Relaxed surfaces of Ag2GaAlS4 (I-4)

Miller indices refer to the conventional cell with roughly a = 5.8 Å, c = 10.6 Å. A slab's termination, or an adsorbate's site, needn't be the most stable one. Unless it was free, the lattice is the bulk crystal's, which may come from another functional.

A (110) slab with H added as an adsorbate (8 Ag, 4 Al, 4 Ga, 1 H and 16 S atoms, net moment 1 μB), relaxed in r2SCAN with the first 20 atoms held:
33
Lattice="8.1233 0 0 0 10.362 0 0 0 22.5233" pbc="T T F"
S 6.167 2.128 5.764
S 1.751 6.361 6.203
Ag 4.588 0.488 6.354
Ag 7.526 0.328 6.574
S 3.772 9.136 7.711
Ga 1.82 4.858 7.77
Al 6.216 2.722 7.909
Al 2.075 7.77 7.882
S 4.186 3.966 8.138
S 0.158 9.039 8.132
S 0.288 3.33 8.284
Ag 5.919 8.191 8.335
S 6.258 1.307 9.834
S 2.196 6.488 9.834
Ga 0 0 10.012
Ag 4.062 0 10.012
Ag 0 5.181 10.012
Ga 4.062 5.181 10.012
S 1.865 1.307 10.189
S 5.927 6.488 10.189
Ag 6.25 3.048 11.745
S 3.819 8.774 11.822
S 3.863 3.769 11.857
S 7.904 9.127 11.884
Al 5.936 7.933 12.108
Al 1.986 2.37 12.185
S 0.353 3.874 12.258
Ga 2.111 9.35 13.298
Ag 4.577 5.445 13.39
Ag 7.489 5.505 13.618
S 2.182 1.092 13.957
S 5.955 7.199 14.221
H 1.774 8.183 14.241

A (110) slab with H added as an adsorbate (8 Ag, 4 Al, 4 Ga, 1 H and 16 S atoms, net moment 1 μB), relaxed in r2SCAN with the first 20 atoms held:
33
Lattice="8.1233 0 0 0 10.362 0 0 0 22.5233" pbc="T T F"
S 6.167 2.128 5.764
S 1.751 6.361 6.203
Ag 4.588 0.488 6.354
Ag 7.526 0.328 6.574
S 3.772 9.136 7.711
Ga 1.82 4.858 7.77
Al 6.216 2.722 7.909
Al 2.075 7.77 7.882
S 4.186 3.966 8.138
S 0.158 9.039 8.132
S 0.288 3.33 8.284
Ag 5.919 8.191 8.335
S 6.258 1.307 9.834
S 2.196 6.488 9.834
Ga 0 0 10.012
Ag 4.062 0 10.012
Ag 0 5.181 10.012
Ga 4.062 5.181 10.012
S 1.865 1.307 10.189
S 5.927 6.488 10.189
Ag 6.385 3.101 11.693
S 3.896 3.716 11.829
S 7.911 9.07 11.826
S 3.881 8.78 11.877
Al 5.941 7.832 12.121
Al 1.948 2.393 12.187
S 0.407 4.015 12.404
Ga 1.965 9.247 13.131
Ag 5.058 5.129 13.352
Ag 0.529 6.307 13.379
S 1.99 0.969 13.898
H 1.632 7.916 13.973
S 6.332 6.96 14.115

A (110) slab with H added as an adsorbate (8 Ag, 4 Al, 4 Ga, 1 H and 16 S atoms), relaxed in r2SCAN with the first 20 atoms held:
33
Lattice="8.1233 0 0 0 10.362 0 0 0 22.5233" pbc="T T F"
S 6.167 2.128 5.764
S 1.751 6.361 6.203
Ag 4.588 0.488 6.354
Ag 7.526 0.328 6.574
S 3.772 9.136 7.711
Ga 1.82 4.858 7.77
Al 6.216 2.722 7.909
Al 2.075 7.77 7.882
S 4.186 3.966 8.138
S 0.158 9.039 8.132
S 0.288 3.33 8.284
Ag 5.919 8.191 8.335
S 6.258 1.307 9.834
S 2.196 6.488 9.834
Ga 0 0 10.012
Ag 4.062 0 10.012
Ag 0 5.181 10.012
Ga 4.062 5.181 10.012
S 1.865 1.307 10.189
S 5.927 6.488 10.189
Ag 6.313 3.02 11.693
S 3.932 3.812 11.854
S 7.799 9.215 11.956
Al 2.039 2.492 12.143
S 4.263 8.965 12.071
Al 6.154 7.661 12.178
S 0.371 3.917 12.253
Ga 1.962 9.864 12.53
H 4.662 9.857 12.995
Ag 4.785 5.297 13.498
Ag 7.712 5.476 13.78
S 2.356 1.235 13.912
S 6.11 7.09 14.345

A (110) slab (8 Ag, 4 Al, 4 Ga and 16 S atoms), relaxed in r2SCAN with the first 20 atoms held:
32
Lattice="8.1233 0 0 0 10.362 0 0 0 22.5233" pbc="T T F"
S 6.167 2.128 5.764
S 1.751 6.361 6.203
Ag 4.588 0.488 6.354
Ag 7.526 0.328 6.574
S 3.772 9.136 7.711
Ga 1.82 4.858 7.77
Al 6.216 2.722 7.909
Al 2.075 7.77 7.882
S 4.186 3.966 8.138
S 0.158 9.039 8.132
S 0.288 3.33 8.284
Ag 5.919 8.191 8.335
S 6.258 1.307 9.834
S 2.196 6.488 9.834
Ga 0 0 10.012
Ag 4.062 0 10.012
Ag 0 5.181 10.012
Ga 4.062 5.181 10.012
S 1.865 1.307 10.189
S 5.927 6.488 10.189
Ag 6.27 3.011 11.69
S 3.772 8.517 11.74
S 3.905 3.858 11.891
S 8.003 9.142 11.882
Al 1.989 2.589 12.142
Al 5.963 7.903 12.114
S 0.294 3.959 12.311
Ga 2.23 10.039 12.254
Ag 4.662 5.505 13.452
Ag 7.601 5.673 13.665
S 2.311 1.181 13.82
S 6.019 7.31 14.259

A (110) slab with H added as an adsorbate (8 Ag, 4 Al, 4 Ga, 1 H and 16 S atoms, net moment 1 μB), relaxed in HSE06+D4 with the first 20 atoms held:
33
Lattice="8.1233 0 0 0 10.362 0 0 0 22.5233" pbc="T T F"
S 6.167 2.128 5.764
S 1.751 6.361 6.203
Ag 4.588 0.488 6.354
Ag 7.526 0.328 6.574
S 3.772 9.136 7.711
Ga 1.82 4.858 7.77
Al 6.216 2.722 7.909
Al 2.075 7.77 7.882
S 4.186 3.966 8.138
S 0.158 9.039 8.132
S 0.288 3.33 8.284
Ag 5.919 8.191 8.335
S 6.258 1.307 9.834
S 2.196 6.488 9.834
Ga 0 0 10.012
Ag 4.062 0 10.012
Ag 0 5.181 10.012
Ga 4.062 5.181 10.012
S 1.865 1.307 10.189
S 5.927 6.488 10.189
Ag 6.218 2.965 11.759
S 3.851 3.786 11.849
S 3.77 8.753 11.759
S 7.895 9.122 11.861
Al 5.908 7.942 12.056
Al 1.962 2.431 12.169
S 0.298 3.876 12.246
Ga 2.057 9.349 13.238
Ag 4.549 5.47 13.383
Ag 7.583 5.636 13.565
S 2.19 1.093 13.889
S 5.935 7.241 14.159
H 1.757 8.172 14.192

A (110) slab (8 Ag, 4 Al, 4 Ga and 16 S atoms), relaxed in HSE06+D4 with the first 20 atoms held:
32
Lattice="8.1233 0 0 0 10.362 0 0 0 22.5233" pbc="T T F"
S 6.167 2.128 5.764
S 1.751 6.361 6.203
Ag 4.588 0.488 6.354
Ag 7.526 0.328 6.574
S 3.772 9.136 7.711
Ga 1.82 4.858 7.77
Al 6.216 2.722 7.909
Al 2.075 7.77 7.882
S 4.186 3.966 8.138
S 0.158 9.039 8.132
S 0.288 3.33 8.284
Ag 5.919 8.191 8.335
S 6.258 1.307 9.834
S 2.196 6.488 9.834
Ga 0 0 10.012
Ag 4.062 0 10.012
Ag 0 5.181 10.012
Ga 4.062 5.181 10.012
S 1.865 1.307 10.189
S 5.927 6.488 10.189
Ag 6.211 2.942 11.715
S 3.752 8.5 11.7
S 3.879 3.872 11.885
S 8.001 9.135 11.864
Al 1.963 2.607 12.113
Al 5.953 7.921 12.067
Ga 2.236 10.048 12.212
S 0.241 3.931 12.279
Ag 4.583 5.567 13.424
Ag 7.647 5.728 13.592
S 2.306 1.19 13.778
S 6.018 7.328 14.195

A (110) slab with H added as an adsorbate (8 Ag, 4 Al, 4 Ga, 1 H and 16 S atoms, net moment 1 μB), relaxed in HSE06+D4 with the first 20 atoms held:
33
Lattice="8.1233 0 0 0 10.362 0 0 0 22.5233" pbc="T T F"
S 6.167 2.128 5.764
S 1.751 6.361 6.203
Ag 4.588 0.488 6.354
Ag 7.526 0.328 6.574
S 3.772 9.136 7.711
Ga 1.82 4.858 7.77
Al 6.216 2.722 7.909
Al 2.075 7.77 7.882
S 4.186 3.966 8.138
S 0.158 9.039 8.132
S 0.288 3.33 8.284
Ag 5.919 8.191 8.335
S 6.258 1.307 9.834
S 2.196 6.488 9.834
Ga 0 0 10.012
Ag 4.062 0 10.012
Ag 0 5.181 10.012
Ga 4.062 5.181 10.012
S 1.865 1.307 10.189
S 5.927 6.488 10.189
Ag 6.271 2.995 11.699
S 3.876 3.771 11.846
S 7.862 9.056 11.846
Al 1.979 2.387 12.113
Al 6.005 7.717 12.133
S 4.048 8.937 12.068
S 0.347 3.867 12.247
H 4.464 9.83 12.983
Ga 1.631 9.427 13.289
Ag 4.705 5.294 13.468
Ag 7.733 5.523 13.704
S 2.231 1.125 13.928
S 6.064 7.093 14.261
